Relaxed point defects in YCoC6N6 (P63/mmc)

Each is one defect in a periodic cell, named by the atoms that it adds and removes. Nearby atoms may have rearranged, and its site needn't be the most stable one. Unless it was free, the lattice is the bulk crystal's, which may come from another functional.

One interstitial Cd atom (C36CdCo6N36Y6), relaxed in r2SCAN with the lattice free:
85
Lattice="-11.1027 -6.4101 0 11.1062 -6.4163 0 0 0 13.0272" pbc="T T T"
C 0.015 -11.347 1.082
C -5.007 -7.2 1.082
C -2.378 -7.202 1.082
C 2.405 -7.204 1.081
C 5.034 -7.203 1.081
C -3.694 -4.925 1.082
C 3.721 -4.928 1.081
C -1.301 -0.799 1.082
C 1.326 -0.799 1.082
N 0.015 -10.414 1.768
N -5.813 -7.667 1.77
N -1.57 -7.67 1.768
N 1.598 -7.67 1.768
N 5.84 -7.669 1.77
N -3.694 -3.994 1.77
N 3.719 -3.997 1.77
N -2.108 -1.263 1.77
N 2.132 -1.265 1.77
Y 0.014 -8.585 3.253
Y -3.69 -2.17 3.253
Y 3.714 -2.174 3.253
N 0.015 -10.414 4.737
N -5.813 -7.667 4.735
N -1.57 -7.67 4.737
N 1.598 -7.67 4.737
N 5.84 -7.669 4.736
N -3.694 -3.994 4.735
N 3.719 -3.997 4.736
N -2.108 -1.263 4.735
N 2.132 -1.265 4.735
C 0.015 -11.347 5.423
C -5.007 -7.2 5.423
C -2.378 -7.202 5.423
C 2.405 -7.204 5.425
C 5.034 -7.203 5.424
C -3.694 -4.925 5.423
C 3.721 -4.928 5.424
C -1.301 -0.799 5.423
C 1.326 -0.799 5.423
Co -3.694 -6.442 6.507
Co 3.721 -6.444 6.509
Co 0.013 -0.041 6.507
C -3.694 -7.958 7.592
C 3.721 -7.961 7.593
C -9.778 -5.692 7.592
C -5.009 -5.682 7.593
C -2.38 -5.685 7.592
C 2.408 -5.686 7.593
C 5.038 -5.684 7.594
C 9.806 -5.699 7.592
C 0.013 -1.56 7.593
N -3.688 -8.889 8.28
N 3.717 -8.893 8.281
N -8.974 -5.222 8.281
N -5.816 -5.216 8.281
N -1.571 -5.224 8.281
N 1.599 -5.224 8.281
N 5.845 -5.218 8.282
N 9.002 -5.228 8.28
N 0.013 -2.491 8.281
Cd -0.043 -8.618 9.766
Y -7.4 -4.3 9.766
Y 0.014 -4.321 9.766
Y 7.43 -4.303 9.766
N -3.688 -8.889 11.252
N 3.717 -8.893 11.251
N -8.974 -5.222 11.252
N -5.816 -5.216 11.251
N -1.571 -5.224 11.252
N 1.599 -5.224 11.251
N 5.845 -5.218 11.251
N 9.002 -5.228 11.252
N 0.013 -2.491 11.251
C -3.694 -7.958 11.941
C 3.721 -7.961 11.939
C -9.778 -5.692 11.941
C -5.009 -5.682 11.94
C -2.38 -5.685 11.941
C 2.408 -5.686 11.939
C 5.038 -5.684 11.938
C 9.806 -5.699 11.941
C 0.013 -1.56 11.94
Co -3.694 -6.442 13.025
Co 3.721 -6.444 13.023
Co 0.013 -0.041 13.025
